Relaxed structures from a DFT study of an adlayer of atomic Br on Si-terminated Mo5Si3(110)

They can include metastable forms and reference structures, such as a clean host or a free molecule. Learned potentials proposed many of the starting structures, and made any amorphous part.

A slab (BrMo30Si24), relaxed in rev-vdW-DF2 with the first 21 atoms held:
55
Lattice="10.0396 0 0 -0.743 10.012 0 0 0 22.5" pbc="T T F"
Si 9.141 0.834 6
Si 7.344 2.503 6
Si 5.547 4.172 6
Si 3.75 5.84 6
Si 1.953 7.509 6
Si 0.156 9.178 6
Mo 6.842 0.161 7.01
Mo 1.4 1.508 7.01
Mo 3.248 3.498 7.01
Mo 7.846 4.845 7.01
Mo -0.346 6.835 7.01
Mo 4.251 8.183 7.01
Si 4.121 0.834 7.129
Si 0.527 4.172 7.129
Si 6.973 7.509 7.129
Mo 8.93 2.409 8.058
Mo 5.758 2.597 8.058
Mo 5.335 5.746 8.058
Mo 2.164 5.935 8.058
Mo 1.741 9.083 8.058
Mo 8.61 9.272 8.058
Mo 5.01 0.009 9.443
Si 0.774 0.829 9.38
Si 7.462 0.829 9.39
Mo 3.235 1.657 9.408
Mo 1.409 3.353 9.427
Si 3.879 4.173 9.38
Si 7.214 4.171 9.38
Mo -0.355 4.99 9.427
Mo 7.858 6.687 9.408
Si 0.28 7.515 9.38
Si 3.631 7.515 9.39
Mo 6.084 8.334 9.443
Mo 8.935 2.415 10.72
Mo 5.76 2.559 10.743
Mo 5.333 5.784 10.744
Mo 2.159 5.929 10.72
Mo 1.78 9.084 10.744
Mo 8.571 9.271 10.744
Mo 1.399 1.514 11.726
Mo 3.242 3.499 11.726
Mo 7.851 4.845 11.726
Mo -0.345 6.83 11.726
Si 4.053 0.898 11.774
Si 0.527 4.172 11.842
Si 7.041 7.446 11.774
Mo 6.839 0.158 11.864
Mo 4.254 8.185 11.864
Si 5.547 4.172 12.742
Si 0.155 9.178 12.742
Si 9.172 0.859 12.778
Si 7.366 2.536 12.778
Si 3.727 5.807 12.778
Si 1.922 7.485 12.778
Br 5.176 9.177 14.116

A slab (BrMo30Si24), relaxed in rev-vdW-DF2 with the first 21 atoms held:
55
Lattice="10.0396 0 0 -0.743 10.012 0 0 0 22.5" pbc="T T F"
Si 9.141 0.834 6
Si 7.344 2.503 6
Si 5.547 4.172 6
Si 3.75 5.84 6
Si 1.953 7.509 6
Si 0.156 9.178 6
Mo 6.842 0.161 7.01
Mo 1.4 1.508 7.01
Mo 3.248 3.498 7.01
Mo 7.846 4.845 7.01
Mo -0.346 6.835 7.01
Mo 4.251 8.183 7.01
Si 4.121 0.834 7.129
Si 0.527 4.172 7.129
Si 6.973 7.509 7.129
Mo 8.93 2.409 8.058
Mo 5.758 2.597 8.058
Mo 5.335 5.746 8.058
Mo 2.164 5.935 8.058
Mo 1.741 9.083 8.058
Mo 8.61 9.272 8.058
Mo 5.002 0.019 9.44
Si 0.769 0.818 9.381
Si 7.477 0.821 9.381
Mo 3.243 1.653 9.427
Mo 1.403 3.347 9.427
Si 3.874 4.168 9.377
Si 7.22 4.175 9.377
Mo -0.349 4.997 9.427
Mo 7.851 6.691 9.426
Si 0.286 7.526 9.381
Si 3.617 7.523 9.381
Mo 6.092 8.325 9.439
Mo 8.938 2.437 10.709
Mo 5.741 2.58 10.724
Mo 5.353 5.763 10.724
Mo 2.156 5.906 10.707
Mo 1.766 9.116 10.772
Mo 8.585 9.241 10.771
Mo 6.827 0.161 11.738
Mo 1.407 1.549 11.717
Mo 3.24 3.485 11.735
Mo 7.855 4.86 11.735
Mo -0.352 6.797 11.718
Mo 4.266 8.182 11.738
Si 0.527 4.173 11.846
Si 4.115 0.84 11.856
Si 6.978 7.504 11.855
Si 9.142 0.898 12.724
Si 7.338 2.511 12.747
Si 5.546 4.172 12.749
Si 3.755 5.834 12.747
Si 1.951 7.447 12.723
Si 0.154 9.178 12.804
Br 0.16 9.18 15.105

A slab (Br2Mo30Si24), relaxed in rev-vdW-DF2 with the first 21 atoms held:
56
Lattice="10.0396 0 0 -0.743 10.012 0 0 0 22.5" pbc="T T F"
Si 9.141 0.834 6
Si 7.344 2.503 6
Si 5.547 4.172 6
Si 3.75 5.84 6
Si 1.953 7.509 6
Si 0.156 9.178 6
Mo 6.842 0.161 7.01
Mo 1.4 1.508 7.01
Mo 3.248 3.498 7.01
Mo 7.846 4.845 7.01
Mo -0.346 6.835 7.01
Mo 4.251 8.183 7.01
Si 4.121 0.834 7.129
Si 0.527 4.172 7.129
Si 6.973 7.509 7.129
Mo 8.93 2.409 8.058
Mo 5.758 2.597 8.058
Mo 5.335 5.746 8.058
Mo 2.164 5.935 8.058
Mo 1.741 9.083 8.058
Mo 8.61 9.272 8.058
Mo 5.008 0.012 9.405
Si 0.772 0.841 9.393
Si 7.474 0.839 9.383
Mo 3.231 1.661 9.442
Mo 1.421 3.342 9.416
Si 3.867 4.173 9.393
Si 7.227 4.17 9.393
Mo -0.367 5.002 9.416
Mo 7.862 6.683 9.442
Si 0.281 7.503 9.393
Si 3.621 7.504 9.383
Mo 6.087 8.332 9.405
Mo 5.726 2.605 10.738
Mo 5.367 5.738 10.737
Mo 1.732 9.115 10.738
Mo 8.62 9.241 10.738
Mo 8.942 2.423 10.765
Mo 2.151 5.921 10.764
Mo 6.838 0.156 11.721
Si 0.527 4.171 11.696
Mo 4.256 8.187 11.722
Si 4.187 0.773 11.773
Si 6.906 7.57 11.772
Mo 1.405 1.521 11.857
Mo 3.236 3.492 11.858
Mo 7.858 4.851 11.857
Mo -0.351 6.822 11.857
Si 9.111 0.805 12.767
Si 7.317 2.47 12.767
Si 5.547 4.171 12.791
Si 3.776 5.873 12.767
Si 1.983 7.539 12.767
Si 0.156 9.178 12.791
Br 2.327 2.501 14.119
Br 8.766 5.844 14.119

A slab (Br2Mo30Si24), relaxed in rev-vdW-DF2 with the first 21 atoms held:
56
Lattice="10.0396 0 0 -0.743 10.012 0 0 0 22.5" pbc="T T F"
Si 9.141 0.834 6
Si 7.344 2.503 6
Si 5.547 4.172 6
Si 3.75 5.84 6
Si 1.953 7.509 6
Si 0.156 9.178 6
Mo 6.842 0.161 7.01
Mo 1.4 1.508 7.01
Mo 3.248 3.498 7.01
Mo 7.846 4.845 7.01
Mo -0.346 6.835 7.01
Mo 4.251 8.183 7.01
Si 4.121 0.834 7.129
Si 0.527 4.172 7.129
Si 6.973 7.509 7.129
Mo 8.93 2.409 8.058
Mo 5.758 2.597 8.058
Mo 5.335 5.746 8.058
Mo 2.164 5.935 8.058
Mo 1.741 9.083 8.058
Mo 8.61 9.272 8.058
Mo 5.009 0.009 9.434
Si 0.785 0.82 9.382
Si 7.459 0.832 9.39
Mo 3.237 1.655 9.41
Mo 1.406 3.353 9.432
Si 3.865 4.179 9.384
Si 7.218 4.17 9.377
Mo -0.355 4.988 9.422
Mo 7.865 6.694 9.406
Si 0.296 7.523 9.381
Si 3.617 7.506 9.392
Mo 6.08 8.331 9.439
Mo 8.937 2.417 10.723
Mo 5.762 2.561 10.743
Mo 5.347 5.772 10.722
Mo 8.562 9.281 10.728
Mo 2.14 5.919 10.769
Mo 1.779 9.098 10.787
Mo 1.396 1.523 11.728
Mo 3.249 3.49 11.731
Mo 7.861 4.856 11.723
Mo -0.376 6.829 11.709
Si 4.055 0.896 11.765
Si 0.523 4.179 11.848
Si 7.028 7.459 11.775
Mo 4.275 8.174 11.839
Mo 6.835 0.158 11.861
Si 5.559 4.167 12.74
Si 3.792 5.807 12.744
Si 0.094 9.169 12.727
Si 9.162 0.862 12.778
Si 7.368 2.538 12.775
Si 1.936 7.487 12.831
Br 5.113 9.203 14.1
Br 1.853 7.311 15.124

A slab (Br3Mo30Si24), relaxed in rev-vdW-DF2 with the first 21 atoms held:
57
Lattice="10.0396 0 0 -0.743 10.012 0 0 0 22.5" pbc="T T F"
Si 9.141 0.834 6
Si 7.344 2.503 6
Si 5.547 4.172 6
Si 3.75 5.84 6
Si 1.953 7.509 6
Si 0.156 9.178 6
Mo 6.842 0.161 7.01
Mo 1.4 1.508 7.01
Mo 3.248 3.498 7.01
Mo 7.846 4.845 7.01
Mo -0.346 6.835 7.01
Mo 4.251 8.183 7.01
Si 4.121 0.834 7.129
Si 0.527 4.172 7.129
Si 6.973 7.509 7.129
Mo 8.93 2.409 8.058
Mo 5.758 2.597 8.058
Mo 5.335 5.746 8.058
Mo 2.164 5.935 8.058
Mo 1.741 9.083 8.058
Mo 8.61 9.272 8.058
Mo 5.017 0.003 9.415
Si 0.776 0.834 9.394
Si 7.468 0.834 9.394
Mo 3.228 1.665 9.415
Mo 1.423 3.341 9.415
Si 3.874 4.171 9.394
Si 7.221 4.172 9.394
Mo -0.367 5.002 9.416
Mo 7.868 6.678 9.415
Si 0.28 7.508 9.395
Si 3.627 7.509 9.394
Mo 6.079 8.339 9.416
Mo 8.941 2.418 10.752
Mo 5.75 2.586 10.752
Mo 5.346 5.755 10.752
Mo 2.156 5.923 10.752
Mo 1.752 9.093 10.752
Mo 8.602 9.261 10.752
Si 4.123 0.833 11.696
Si 0.529 4.171 11.697
Si 6.974 7.508 11.697
Mo 6.832 0.144 11.854
Mo 1.417 1.521 11.854
Mo 3.237 3.481 11.855
Mo 7.862 4.858 11.854
Mo -0.357 6.819 11.854
Mo 4.268 8.196 11.854
Si 9.144 0.834 12.782
Si 7.346 2.502 12.782
Si 5.55 4.171 12.782
Si 3.752 5.839 12.782
Si 1.955 7.508 12.782
Si 0.158 9.177 12.782
Br 2.325 2.504 14.126
Br 8.77 5.84 14.124
Br 5.176 9.178 14.124

A slab (Br3Mo30Si24), relaxed in rev-vdW-DF2 with the first 21 atoms held:
57
Lattice="10.0396 0 0 -0.743 10.012 0 0 0 22.5" pbc="T T F"
Si 9.141 0.834 6
Si 7.344 2.503 6
Si 5.547 4.172 6
Si 3.75 5.84 6
Si 1.953 7.509 6
Si 0.156 9.178 6
Mo 6.842 0.161 7.01
Mo 1.4 1.508 7.01
Mo 3.248 3.498 7.01
Mo 7.846 4.845 7.01
Mo -0.346 6.835 7.01
Mo 4.251 8.183 7.01
Si 4.121 0.834 7.129
Si 0.527 4.172 7.129
Si 6.973 7.509 7.129
Mo 8.93 2.409 8.058
Mo 5.758 2.597 8.058
Mo 5.335 5.746 8.058
Mo 2.164 5.935 8.058
Mo 1.741 9.083 8.058
Mo 8.61 9.272 8.058
Mo 5.011 0.009 9.432
Si 0.76 0.841 9.385
Si 7.479 0.842 9.395
Mo 3.235 1.655 9.406
Mo 1.413 3.351 9.405
Si 3.888 4.165 9.384
Si 7.21 4.164 9.395
Mo -0.363 4.997 9.432
Mo 7.862 6.674 9.412
Si 0.277 7.506 9.388
Si 3.628 7.512 9.388
Mo 6.083 8.344 9.413
Mo 5.335 5.773 10.742
Mo 2.133 5.943 10.737
Mo 1.773 9.075 10.737
Mo 8.609 9.245 10.743
Mo 8.933 2.445 10.785
Mo 5.755 2.56 10.785
Mo 1.407 1.504 11.722
Mo 3.241 3.503 11.722
Si 6.972 7.509 11.696
Mo 6.855 0.134 11.832
Si 4.057 0.895 11.762
Si 0.591 4.111 11.763
Mo 7.833 4.872 11.832
Mo -0.36 6.825 11.846
Mo 4.265 8.191 11.847
Si 9.175 0.797 12.747
Si 5.512 4.208 12.746
Si 3.717 5.821 12.769
Si 1.953 7.51 12.792
Si 0.188 9.197 12.769
Si 7.343 2.503 12.859
Br 8.794 5.795 14.093
Br 5.152 9.221 14.093
Br 7.344 2.504 15.16

A slab (Br5Mo30Si24), relaxed in rev-vdW-DF2 with the first 21 atoms held:
59
Lattice="10.0396 0 0 -0.743 10.012 0 0 0 22.5" pbc="T T F"
Si 9.141 0.834 6
Si 7.344 2.503 6
Si 5.547 4.172 6
Si 3.75 5.84 6
Si 1.953 7.509 6
Si 0.156 9.178 6
Mo 6.842 0.161 7.01
Mo 1.4 1.508 7.01
Mo 3.248 3.498 7.01
Mo 7.846 4.845 7.01
Mo -0.346 6.835 7.01
Mo 4.251 8.183 7.01
Si 4.121 0.834 7.129
Si 0.527 4.172 7.129
Si 6.973 7.509 7.129
Mo 8.93 2.409 8.058
Mo 5.758 2.597 8.058
Mo 5.335 5.746 8.058
Mo 2.164 5.935 8.058
Mo 1.741 9.083 8.058
Mo 8.61 9.272 8.058
Mo 5.013 0.006 9.396
Si 0.775 0.835 9.394
Si 7.468 0.853 9.397
Mo 3.229 1.663 9.414
Mo 1.42 3.343 9.414
Si 3.873 4.172 9.393
Si 7.219 4.154 9.397
Mo -0.364 4.999 9.396
Mo 7.868 6.678 9.41
Si 0.298 7.511 9.397
Si 3.608 7.507 9.397
Mo 6.078 8.34 9.41
Mo 5.347 5.759 10.725
Mo 8.598 9.26 10.724
Mo 8.948 2.419 10.804
Mo 5.74 2.587 10.804
Mo 2.155 5.916 10.804
Mo 1.751 9.103 10.804
Si 4.129 0.827 11.682
Si 0.52 4.179 11.682
Si 6.973 7.509 11.699
Mo 6.849 0.135 11.83
Mo 1.411 1.519 11.845
Mo 3.237 3.487 11.843
Mo 7.84 4.87 11.83
Mo -0.371 6.84 11.831
Mo 4.278 8.179 11.83
Si 9.137 0.774 12.768
Si 5.551 4.231 12.768
Si 3.81 5.849 12.769
Si 0.097 9.169 12.767
Si 7.343 2.503 12.868
Si 1.953 7.509 12.868
Br 2.325 2.504 14.113
Br 8.815 5.799 14.08
Br 5.13 9.22 14.08
Br 7.345 2.503 15.168
Br 1.951 7.515 15.168

A slab (Br5Mo30Si24), relaxed in rev-vdW-DF2 with the first 21 atoms held:
59
Lattice="10.0396 0 0 -0.743 10.012 0 0 0 22.5" pbc="T T F"
Si 9.141 0.834 6
Si 7.344 2.503 6
Si 5.547 4.172 6
Si 3.75 5.84 6
Si 1.953 7.509 6
Si 0.156 9.178 6
Mo 6.842 0.161 7.01
Mo 1.4 1.508 7.01
Mo 3.248 3.498 7.01
Mo 7.846 4.845 7.01
Mo -0.346 6.835 7.01
Mo 4.251 8.183 7.01
Si 4.121 0.834 7.129
Si 0.527 4.172 7.129
Si 6.973 7.509 7.129
Mo 8.93 2.409 8.058
Mo 5.758 2.597 8.058
Mo 5.335 5.746 8.058
Mo 2.164 5.935 8.058
Mo 1.741 9.083 8.058
Mo 8.61 9.272 8.058
Mo 5.016 0.009 9.406
Si 0.755 0.833 9.4
Si 7.489 0.835 9.401
Mo 3.227 1.66 9.406
Mo 1.418 3.337 9.412
Si 3.889 4.153 9.391
Si 7.207 4.164 9.396
Mo -0.365 5.002 9.403
Mo 7.864 6.678 9.403
Si 0.292 7.517 9.397
Si 3.61 7.528 9.391
Mo 6.081 8.343 9.412
Mo 5.333 5.766 10.736
Mo 2.167 5.915 10.736
Mo 8.935 2.428 10.786
Mo 5.738 2.585 10.808
Mo 1.761 9.096 10.808
Mo 8.604 9.253 10.786
Si 4.121 0.834 11.684
Si 0.522 4.175 11.689
Si 6.977 7.507 11.69
Mo 6.848 0.149 11.839
Mo 1.394 1.519 11.839
Mo 3.224 3.491 11.839
Mo 7.838 4.869 11.83
Mo -0.338 6.811 11.83
Mo 4.275 8.189 11.839
Si 9.141 0.834 12.753
Si 5.539 4.239 12.764
Si 3.75 5.84 12.79
Si 1.961 7.442 12.764
Si 7.335 2.515 12.877
Si 0.164 9.166 12.877
Br 2.342 2.474 14.097
Br 8.768 5.841 14.081
Br 5.157 9.207 14.097
Br 7.303 2.526 15.176
Br 0.198 9.155 15.176

A slab (Br5Mo30Si24), relaxed in rev-vdW-DF2 with the first 21 atoms held:
59
Lattice="10.0396 0 0 -0.743 10.012 0 0 0 22.5" pbc="T T F"
Si 9.141 0.834 6
Si 7.344 2.503 6
Si 5.547 4.172 6
Si 3.75 5.84 6
Si 1.953 7.509 6
Si 0.156 9.178 6
Mo 6.842 0.161 7.01
Mo 1.4 1.508 7.01
Mo 3.248 3.498 7.01
Mo 7.846 4.845 7.01
Mo -0.346 6.835 7.01
Mo 4.251 8.183 7.01
Si 4.121 0.834 7.129
Si 0.527 4.172 7.129
Si 6.973 7.509 7.129
Mo 8.93 2.409 8.058
Mo 5.758 2.597 8.058
Mo 5.335 5.746 8.058
Mo 2.164 5.935 8.058
Mo 1.741 9.083 8.058
Mo 8.61 9.272 8.058
Mo 5.016 0.009 9.405
Si 0.775 0.845 9.391
Si 7.465 0.86 9.401
Mo 3.232 1.665 9.405
Mo 1.425 3.347 9.412
Si 3.899 4.17 9.401
Si 7.201 4.15 9.406
Mo 9.666 4.994 9.405
Mo 7.86 6.672 9.405
Si 0.277 7.506 9.385
Si 3.637 7.51 9.391
Mo 6.083 8.344 9.411
Mo 2.137 5.947 10.719
Mo 8.625 9.246 10.719
Mo 8.956 2.42 10.8
Mo 5.743 2.58 10.834
Mo 5.345 5.774 10.799
Mo 1.751 9.094 10.754
Si 4.127 0.84 11.685
Si 0.536 4.176 11.69
Si 6.977 7.519 11.69
Mo 6.869 0.145 11.841
Mo 1.424 1.518 11.848
Mo 3.231 3.524 11.842
Mo 7.857 4.859 11.821
Mo -0.356 6.823 11.835
Mo 4.26 8.208 11.847
Si 9.158 0.751 12.749
Si 3.668 5.852 12.749
Si 1.947 7.516 12.788
Si 0.164 9.171 12.788
Si 7.41 2.521 12.863
Si 5.559 4.239 12.862
Br 2.354 2.506 14.103
Br 8.764 5.836 14.082
Br 5.176 9.207 14.103
Br 7.947 2.333 15.121
Br 5.328 4.766 15.119

A slab (Br6Mo30Si24), relaxed in rev-vdW-DF2 with the first 21 atoms held:
60
Lattice="10.0396 0 0 -0.743 10.012 0 0 0 22.5" pbc="T T F"
Si 9.141 0.834 6
Si 7.344 2.503 6
Si 5.547 4.172 6
Si 3.75 5.84 6
Si 1.953 7.509 6
Si 0.156 9.178 6
Mo 6.842 0.161 7.01
Mo 1.4 1.508 7.01
Mo 3.248 3.498 7.01
Mo 7.846 4.845 7.01
Mo -0.346 6.835 7.01
Mo 4.251 8.183 7.01
Si 4.121 0.834 7.129
Si 0.527 4.172 7.129
Si 6.973 7.509 7.129
Mo 8.93 2.409 8.058
Mo 5.758 2.597 8.058
Mo 5.335 5.746 8.058
Mo 2.164 5.935 8.058
Mo 1.741 9.083 8.058
Mo 8.61 9.272 8.058
Mo 5.013 0.004 9.402
Si 0.75 0.839 9.396
Si 7.493 0.829 9.397
Mo 3.23 1.664 9.402
Mo 1.418 3.342 9.402
Si 3.898 4.167 9.397
Si 7.195 4.177 9.397
Mo -0.365 5.002 9.402
Mo 7.864 6.679 9.402
Si 0.304 7.504 9.397
Si 3.602 7.514 9.397
Mo 6.082 8.338 9.402
Mo 8.935 2.429 10.787
Mo 5.754 2.576 10.787
Mo 5.341 5.767 10.788
Mo 2.16 5.914 10.787
Mo 1.747 9.104 10.788
Mo 8.605 9.25 10.788
Si 4.121 0.834 11.683
Si 0.527 4.172 11.683
Si 6.973 7.509 11.683
Mo 6.844 0.151 11.831
Mo 1.398 1.518 11.829
Mo 3.25 3.488 11.83
Mo 7.844 4.855 11.829
Mo -0.344 6.825 11.831
Mo 4.25 8.193 11.829
Si 9.142 0.834 12.746
Si 5.547 4.171 12.747
Si 1.953 7.509 12.747
Si 7.345 2.503 12.887
Si 3.751 5.84 12.887
Si 0.156 9.177 12.887
Br 2.322 2.503 14.078
Br 8.767 5.841 14.079
Br 5.174 9.177 14.079
Br 7.349 2.501 15.184
Br 3.751 5.84 15.184
Br 0.16 9.175 15.184

A slab (Br6Mo30Si24), relaxed in rev-vdW-DF2 with the first 21 atoms held:
60
Lattice="10.0396 0 0 -0.743 10.012 0 0 0 22.5" pbc="T T F"
Si 9.141 0.834 6
Si 7.344 2.503 6
Si 5.547 4.172 6
Si 3.75 5.84 6
Si 1.953 7.509 6
Si 0.156 9.178 6
Mo 6.842 0.161 7.01
Mo 1.4 1.508 7.01
Mo 3.248 3.498 7.01
Mo 7.846 4.845 7.01
Mo -0.346 6.835 7.01
Mo 4.251 8.183 7.01
Si 4.121 0.834 7.129
Si 0.527 4.172 7.129
Si 6.973 7.509 7.129
Mo 8.93 2.409 8.058
Mo 5.758 2.597 8.058
Mo 5.335 5.746 8.058
Mo 2.164 5.935 8.058
Mo 1.741 9.083 8.058
Mo 8.61 9.272 8.058
Mo 5.012 0.005 9.402
Si 0.75 0.84 9.397
Si 7.492 0.829 9.397
Mo 3.23 1.665 9.402
Mo 1.418 3.342 9.402
Si 3.899 4.167 9.397
Si 7.196 4.176 9.397
Mo -0.364 5.002 9.402
Mo 7.863 6.679 9.402
Si 0.304 7.505 9.397
Si 3.601 7.514 9.397
Mo 6.081 8.339 9.402
Mo 8.935 2.43 10.786
Mo 5.754 2.576 10.788
Mo 5.34 5.767 10.788
Mo 2.16 5.914 10.788
Mo 1.746 9.105 10.788
Mo 8.604 9.252 10.787
Si 4.121 0.834 11.684
Si 0.527 4.172 11.683
Si 6.973 7.509 11.683
Mo 6.844 0.151 11.83
Mo 1.399 1.519 11.83
Mo 3.251 3.489 11.83
Mo 7.845 4.855 11.83
Mo -0.344 6.827 11.83
Mo 4.25 8.192 11.83
Si 9.141 0.836 12.747
Si 5.547 4.172 12.747
Si 1.953 7.51 12.747
Si 7.345 2.503 12.886
Si 3.75 5.841 12.887
Si 0.155 9.179 12.886
Br 2.325 2.504 14.078
Br 8.77 5.842 14.079
Br 5.176 9.178 14.079
Br 7.345 2.504 15.183
Br 3.746 5.842 15.184
Br 0.16 9.179 15.184

A slab (Br6Mo30Si24), relaxed in rev-vdW-DF2 with the first 21 atoms held:
60
Lattice="10.0396 0 0 -0.743 10.012 0 0 0 22.5" pbc="T T F"
Si 9.141 0.834 6
Si 7.344 2.503 6
Si 5.547 4.172 6
Si 3.75 5.84 6
Si 1.953 7.509 6
Si 0.156 9.178 6
Mo 6.842 0.161 7.01
Mo 1.4 1.508 7.01
Mo 3.248 3.498 7.01
Mo 7.846 4.845 7.01
Mo -0.346 6.835 7.01
Mo 4.251 8.183 7.01
Si 4.121 0.834 7.129
Si 0.527 4.172 7.129
Si 6.973 7.509 7.129
Mo 8.93 2.409 8.058
Mo 5.758 2.597 8.058
Mo 5.335 5.746 8.058
Mo 2.164 5.935 8.058
Mo 1.741 9.083 8.058
Mo 8.61 9.272 8.058
Mo 5.009 0 9.394
Si 0.776 0.846 9.39
Si 7.474 0.847 9.39
Mo 3.232 1.668 9.409
Mo 1.421 3.347 9.404
Si 3.884 4.185 9.401
Si 7.212 4.171 9.396
Mo -0.361 4.999 9.395
Mo 7.868 6.679 9.409
Si 0.309 7.502 9.397
Si 3.602 7.494 9.401
Mo 6.077 8.336 9.4
Mo 8.594 9.274 10.704
Mo 8.952 2.423 10.806
Mo 5.769 2.573 10.765
Mo 5.348 5.77 10.786
Mo 2.151 5.916 10.835
Mo 1.753 9.109 10.8
Si 4.131 0.843 11.68
Si 0.531 4.182 11.68
Si 6.983 7.514 11.69
Mo 6.854 0.142 11.819
Mo 1.421 1.524 11.841
Mo 3.274 3.499 11.841
Mo 7.848 4.857 11.839
Mo -0.362 6.858 11.832
Mo 4.267 8.197 11.811
Si 5.561 4.153 12.733
Si 9.144 0.777 12.766
Si 0.082 9.176 12.751
Si 7.358 2.495 12.878
Si 3.806 5.871 12.873
Si 1.968 7.579 12.858
Br 2.322 2.533 14.096
Br 8.818 5.813 14.082
Br 5.157 9.205 14.06
Br 4.31 5.7 15.132
Br 1.712 8.155 15.106
Br 7.374 2.482 15.178

A slab (Br7Mo30Si24), relaxed in rev-vdW-DF2 with the first 21 atoms held:
61
Lattice="10.0396 0 0 -0.743 10.012 0 0 0 22.5" pbc="T T F"
Si 9.141 0.834 6
Si 7.344 2.503 6
Si 5.547 4.172 6
Si 3.75 5.84 6
Si 1.953 7.509 6
Si 0.156 9.178 6
Mo 6.842 0.161 7.01
Mo 1.4 1.508 7.01
Mo 3.248 3.498 7.01
Mo 7.846 4.845 7.01
Mo -0.346 6.835 7.01
Mo 4.251 8.183 7.01
Si 4.121 0.834 7.129
Si 0.527 4.172 7.129
Si 6.973 7.509 7.129
Mo 8.93 2.409 8.058
Mo 5.758 2.597 8.058
Mo 5.335 5.746 8.058
Mo 2.164 5.935 8.058
Mo 1.741 9.083 8.058
Mo 8.61 9.272 8.058
Mo 5.015 0.004 9.406
Si 0.757 0.815 9.391
Si 7.479 0.835 9.397
Mo 3.229 1.663 9.39
Mo 1.42 3.342 9.393
Si 3.891 4.19 9.391
Si 7.209 4.172 9.396
Mo -0.367 5.002 9.407
Mo 7.86 6.685 9.394
Si 0.278 7.52 9.396
Si 3.626 7.497 9.397
Mo 6.085 8.334 9.394
Mo 8.958 2.412 10.767
Mo 5.732 2.598 10.766
Mo 5.356 5.765 10.827
Mo 2.163 5.906 10.767
Mo 1.739 9.11 10.766
Mo 8.592 9.25 10.827
Si 4.131 0.825 11.679
Si 0.522 4.176 11.682
Si 6.973 7.509 11.676
Mo 6.841 0.177 11.839
Mo 1.411 1.516 11.794
Mo 3.241 3.487 11.794
Mo 7.849 4.829 11.839
Mo -0.33 6.833 11.839
Mo 4.235 8.183 11.839
Si 7.345 2.503 12.722
Si 1.952 7.507 12.722
Si 9.165 0.892 12.857
Si 5.527 4.12 12.867
Si 3.694 5.812 12.857
Si 0.205 9.201 12.867
Br 2.336 2.493 14.032
Br 8.737 5.871 14.08
Br 5.215 9.141 14.082
Br 8.945 1.479 15.098
Br 5.708 3.635 15.125
Br 3.092 5.988 15.098
Br 0.704 9.056 15.125

A slab (Br7Mo30Si24), relaxed in rev-vdW-DF2 with the first 21 atoms held:
61
Lattice="10.0396 0 0 -0.743 10.012 0 0 0 22.5" pbc="T T F"
Si 9.141 0.834 6
Si 7.344 2.503 6
Si 5.547 4.172 6
Si 3.75 5.84 6
Si 1.953 7.509 6
Si 0.156 9.178 6
Mo 6.842 0.161 7.01
Mo 1.4 1.508 7.01
Mo 3.248 3.498 7.01
Mo 7.846 4.845 7.01
Mo -0.346 6.835 7.01
Mo 4.251 8.183 7.01
Si 4.121 0.834 7.129
Si 0.527 4.172 7.129
Si 6.973 7.509 7.129
Mo 8.93 2.409 8.058
Mo 5.758 2.597 8.058
Mo 5.335 5.746 8.058
Mo 2.164 5.935 8.058
Mo 1.741 9.083 8.058
Mo 8.61 9.272 8.058
Mo 5.014 0.005 9.392
Si 0.763 0.834 9.396
Si 7.486 0.853 9.392
Mo 3.228 1.664 9.407
Mo 1.415 3.348 9.394
Si 3.873 4.183 9.396
Si 7.221 4.16 9.396
Mo -0.361 4.996 9.393
Mo 7.866 6.679 9.407
Si 0.291 7.509 9.396
Si 3.608 7.489 9.392
Mo 6.079 8.338 9.391
Mo 8.949 2.429 10.83
Mo 5.76 2.57 10.766
Mo 5.335 5.773 10.766
Mo 2.144 5.913 10.832
Mo 1.769 9.084 10.766
Mo 8.582 9.271 10.766
Si 4.114 0.841 11.681
Si 0.526 4.172 11.675
Si 6.979 7.502 11.68
Mo 6.833 0.151 11.794
Mo 1.404 1.49 11.839
Mo 3.266 3.495 11.839
Mo 7.828 4.847 11.839
Mo -0.351 6.852 11.839
Mo 4.261 8.193 11.794
Si 5.546 4.171 12.722
Si 0.155 9.177 12.721
Si 9.119 0.779 12.863
Si 7.291 2.477 12.862
Si 3.803 5.868 12.862
Si 1.975 7.564 12.862
Br 5.175 9.178 14.032
Br 2.282 2.542 14.081
Br 8.809 5.803 14.081
Br 9.32 0.242 15.112
Br 6.743 2.638 15.112
Br 4.351 5.707 15.111
Br 1.773 8.098 15.112

A slab (Br7Mo30Si24), relaxed in rev-vdW-DF2 with the first 21 atoms held:
61
Lattice="10.0396 0 0 -0.743 10.012 0 0 0 22.5" pbc="T T F"
Si 9.141 0.834 6
Si 7.344 2.503 6
Si 5.547 4.172 6
Si 3.75 5.84 6
Si 1.953 7.509 6
Si 0.156 9.178 6
Mo 6.842 0.161 7.01
Mo 1.4 1.508 7.01
Mo 3.248 3.498 7.01
Mo 7.846 4.845 7.01
Mo -0.346 6.835 7.01
Mo 4.251 8.183 7.01
Si 4.121 0.834 7.129
Si 0.527 4.172 7.129
Si 6.973 7.509 7.129
Mo 8.93 2.409 8.058
Mo 5.758 2.597 8.058
Mo 5.335 5.746 8.058
Mo 2.164 5.935 8.058
Mo 1.741 9.083 8.058
Mo 8.61 9.272 8.058
Mo 5.015 0.004 9.407
Si 0.757 0.815 9.391
Si 7.479 0.834 9.396
Mo 3.228 1.663 9.392
Mo 1.419 3.343 9.391
Si 3.891 4.191 9.391
Si 7.209 4.171 9.396
Mo -0.367 5.002 9.406
Mo 7.86 6.685 9.394
Si 0.279 7.52 9.396
Si 3.627 7.498 9.396
Mo 6.085 8.333 9.394
Mo 8.957 2.409 10.766
Mo 5.73 2.595 10.767
Mo 5.354 5.768 10.829
Mo 2.166 5.908 10.766
Mo 1.742 9.111 10.767
Mo 8.589 9.252 10.829
Si 4.127 0.829 11.681
Si 0.519 4.179 11.679
Si 6.973 7.508 11.675
Mo 6.839 0.177 11.839
Mo 1.408 1.519 11.794
Mo 3.237 3.489 11.794
Mo 7.848 4.828 11.839
Mo -0.329 6.834 11.839
Mo 4.235 8.185 11.839
Si 7.343 2.503 12.721
Si 1.953 7.51 12.721
Si 9.162 0.887 12.865
Si 5.523 4.115 12.859
Si 3.699 5.816 12.865
Si 0.211 9.206 12.859
Br 2.317 2.509 14.032
Br 8.731 5.876 14.082
Br 5.213 9.142 14.08
Br 8.974 1.387 15.121
Br 5.737 3.544 15.102
Br 3.186 5.966 15.121
Br 0.795 9.034 15.102
